Relaxed surfaces of ZrMg2 (P-3m1)

Miller indices refer to the conventional cell with roughly a = 3.2 Å, c = 15.5 Å. A slab's termination, or an adsorbate's site, needn't be the most stable one. Unless it was free, the lattice is the bulk crystal's, which may come from another functional.

A (0001) slab (4 Mg and 2 Zr atoms), relaxed in r2SCAN:
6
Lattice="3.215 0 0 -1.6075 2.7843 0 0 0 27.9128" pbc="T T F"
Mg 1.608 0.928 7.397
Mg 0 1.856 10.037
Zr 1.608 0.928 12.715
Zr 0 1.856 15.198
Mg 1.608 0.928 17.876
Mg 0 1.856 20.516
